Relaxed structures: Pnma NdRhO3(001) on Fd-3m Ge(110)

1 cell of NdRhO3(001) on 2 of Ge(110), with [100] along [001]; the film is strained by +3.0% and −2.8% in the plane and +0.5% along its normal. The learned potential PET-MAD placed the film on the substrate, for up to three pairs of terminations. DFT then relaxed up to 6 Å on each side of the interface, with the rest of the substrate held and the rest of the film rigid, and the same atoms of each slab alone.

The interface (44 Ge, 4 H, 18 Nd, 54 O and 18 Rh atoms), relaxed in r2SCAN+rVV10:
138
Lattice="0 5.658 0 -8.0016 0 0 0 0 60.48" pbc="T T F"
H -7.991 1.942 6.998
H -3.99 1.942 6.998
H -6 5.136 6.994
H -1.999 5.136 6.994
Ge -7.998 2.852 8.24
Ge -3.997 2.852 8.24
Ge -5.997 4.229 8.239
Ge -1.997 4.229 8.239
Ge -5.998 0.001 10.211
Ge -1.997 0.001 10.211
Ge -7.998 1.418 10.211
Ge -3.997 1.418 10.211
Ge -8 2.829 12.213
Ge -3.999 2.829 12.213
Ge -5.999 4.246 12.213
Ge -1.998 4.246 12.213
Ge -6.001 0 14.214
Ge -2 0 14.214
Ge -4.001 1.415 14.214
Ge 0 1.415 14.214
Ge -4.001 2.829 16.214
Ge 0 2.829 16.214
Ge -6.001 4.244 16.214
Ge -2 4.244 16.214
Ge -6.001 0 18.215
Ge -2 0 18.215
Ge -4.001 1.415 18.215
Ge 0 1.415 18.215
Ge -4.001 2.829 20.215
Ge 0 2.829 20.215
Ge -6.001 4.244 20.215
Ge -2 4.244 20.215
Ge -6.001 0 22.215
Ge -2 0 22.215
Ge -4.001 1.415 22.215
Ge 0 1.415 22.215
Ge -3.969 2.795 24.221
Ge -0.01 2.841 24.191
Ge -5.973 4.186 24.195
Ge -2.009 4.261 24.267
Ge -7.946 1.309 26.083
Ge -4.022 1.411 26.239
Ge -5.958 5.605 26.174
Ge -1.992 0.021 26.322
Ge -7.744 2.815 27.947
Ge -4.132 3.019 28.125
Ge -1.887 3.983 28.156
Ge -6.085 4.514 28.378
O -7.524 2.127 29.66
O -3.967 2.186 29.748
O -1.678 4.143 30.004
Rh -7.546 4.036 30.633
Rh -3.756 4.116 30.7
Nd -5.695 0.892 30.807
Nd -1.71 1.641 30.926
O -5.668 4.18 31.413
O -0.049 0.09 31.705
O -3.241 0.113 31.773
O -0.163 2.853 32.378
O -3.175 2.811 32.497
O -5.648 1.312 33.021
Nd -1.662 4.364 33.372
Rh -3.616 1.146 33.522
Rh -7.675 1.157 33.454
Nd -5.628 3.591 33.648
O -1.639 0.992 34.036
O -7.242 5.078 34.492
O -4.074 5.054 34.522
O -7.256 2.232 35.152
O -4.058 2.229 35.198
O -1.651 3.87 35.651
Nd -5.663 0.746 36.069
Rh -7.639 3.957 36.183
Rh -3.64 3.959 36.185
Nd -1.613 1.51 36.297
O -5.625 4.039 36.718
O -0.023 0 37.206
O -3.241 0.062 37.171
O -0.019 2.83 37.849
O -3.237 2.887 37.88
O -5.624 1.206 38.335
Nd -1.613 4.339 38.756
Rh -7.641 1.13 38.867
Rh -3.639 1.128 38.868
Nd -5.663 3.573 38.979
O -1.652 1.041 39.401
O -4.045 5.028 39.858
O -7.255 5.089 39.894
O -7.258 2.26 40.529
O -4.047 2.204 40.563
O -1.651 3.87 41.021
Nd -5.663 0.746 41.439
Rh -7.639 3.957 41.553
Rh -3.64 3.959 41.554
Nd -1.613 1.51 41.667
O -5.625 4.039 42.087
O -3.241 0.062 42.541
O -0.023 0 42.576
O -0.019 2.83 43.218
O -3.237 2.887 43.25
O -5.624 1.206 43.705
Nd -1.613 4.339 44.126
Rh -7.641 1.13 44.237
Rh -3.639 1.128 44.238
Nd -5.663 3.573 44.349
O -1.652 1.041 44.771
O -4.045 5.028 45.228
O -7.255 5.089 45.264
O -4.047 2.204 45.933
O -7.258 2.26 45.899
O -1.651 3.87 46.391
Nd -5.663 0.746 46.809
Rh -7.639 3.957 46.923
Rh -3.64 3.959 46.924
Nd -1.613 1.51 47.037
O -5.625 4.039 47.457
O -0.023 0 47.945
O -3.241 0.062 47.911
O -3.221 2.857 48.613
O -0.022 2.863 48.606
O -5.644 1.232 49.103
Nd -1.621 4.263 49.637
Rh -3.662 1.135 49.653
Rh -7.636 1.151 49.663
Nd -5.639 3.569 49.778
O -1.643 1.014 50.184
O -3.838 4.976 50.506
O -7.085 5.208 50.719
O -7.329 2.323 51.327
O -4.128 2.249 51.354
O -1.748 3.779 52.091
Rh -7.752 4.17 52.263
Rh -3.829 4.157 52.297
Nd -1.831 1.308 52.486
Nd -5.821 0.919 52.62
O -5.755 4.092 52.819
O -7.986 0.187 53.315
O -3.662 0.174 53.327

The strained slab of Pnma NdRhO3(001) alone (18 Nd, 54 O and 18 Rh atoms), relaxed in r2SCAN+rVV10:
90
Lattice="0 5.658 0 -8.0016 0 0 0 0 38.4" pbc="T T F"
O -3.617 1.883 7.531
O -7.275 1.844 7.584
O -1.501 3.62 7.98
Nd -1.454 1.23 8.308
Nd -5.424 0.759 8.36
Rh -3.447 3.597 8.525
Rh -7.532 3.574 8.586
O -5.523 4.006 8.795
O -0.025 5.392 9.542
O -3.108 5.495 9.487
O -0.239 2.567 10.111
O -3.398 2.819 10.317
O -5.631 1.165 10.591
Nd -1.636 4.234 11.023
Rh -7.639 0.965 11.133
Rh -3.606 0.997 11.138
Nd -5.618 3.49 11.215
O -1.625 0.854 11.723
O -7.191 4.944 12.186
O -4.09 4.971 12.194
O -7.201 2.139 12.778
O -4.085 2.122 12.807
O -1.639 3.75 13.313
Nd -5.651 0.626 13.731
Rh -7.626 3.837 13.845
Rh -3.627 3.839 13.846
Nd -1.601 1.39 13.959
O -5.612 3.919 14.379
O -3.228 5.601 14.833
O -0.011 5.538 14.867
O -0.006 2.71 15.51
O -3.224 2.767 15.542
O -5.611 1.086 15.996
Nd -1.6 4.22 16.417
Rh -7.628 1.01 16.529
Rh -3.626 1.008 16.53
Nd -5.65 3.453 16.641
O -1.639 0.921 17.063
O -4.032 4.908 17.52
O -7.242 4.969 17.555
O -7.245 2.14 18.191
O -4.034 2.084 18.225
O -1.639 3.75 18.682
Nd -5.651 0.626 19.1
Rh -7.626 3.837 19.214
Rh -3.627 3.839 19.216
Nd -1.601 1.39 19.328
O -5.612 3.919 19.749
O -0.011 5.538 20.237
O -3.228 5.601 20.202
O -0.006 2.71 20.88
O -3.224 2.767 20.911
O -5.611 1.086 21.366
Nd -1.6 4.22 21.787
Rh -7.628 1.01 21.899
Rh -3.626 1.008 21.9
Nd -5.65 3.453 22.01
O -1.639 0.921 22.433
O -4.032 4.908 22.889
O -7.242 4.969 22.925
O -7.245 2.14 23.561
O -4.034 2.084 23.595
O -1.639 3.75 24.052
Nd -5.651 0.626 24.47
Rh -7.626 3.837 24.584
Rh -3.627 3.839 24.585
Nd -1.601 1.39 24.698
O -5.612 3.919 25.119
O -0.011 5.538 25.607
O -3.228 5.601 25.572
O -3.209 2.737 26.274
O -0.009 2.743 26.268
O -5.631 1.113 26.764
Rh -7.623 1.032 27.324
Rh -3.65 1.015 27.315
Nd -1.608 4.143 27.298
Nd -5.627 3.449 27.44
O -1.631 0.894 27.846
O -3.825 4.857 28.168
O -7.072 5.089 28.38
O -4.115 2.129 29.015
O -7.316 2.203 28.988
O -1.735 3.659 29.753
Rh -7.739 4.051 29.925
Rh -3.816 4.037 29.958
Nd -1.818 1.188 30.148
Nd -5.808 0.799 30.281
O -5.742 3.972 30.481
O -7.973 0.068 30.976
O -3.649 0.055 30.989
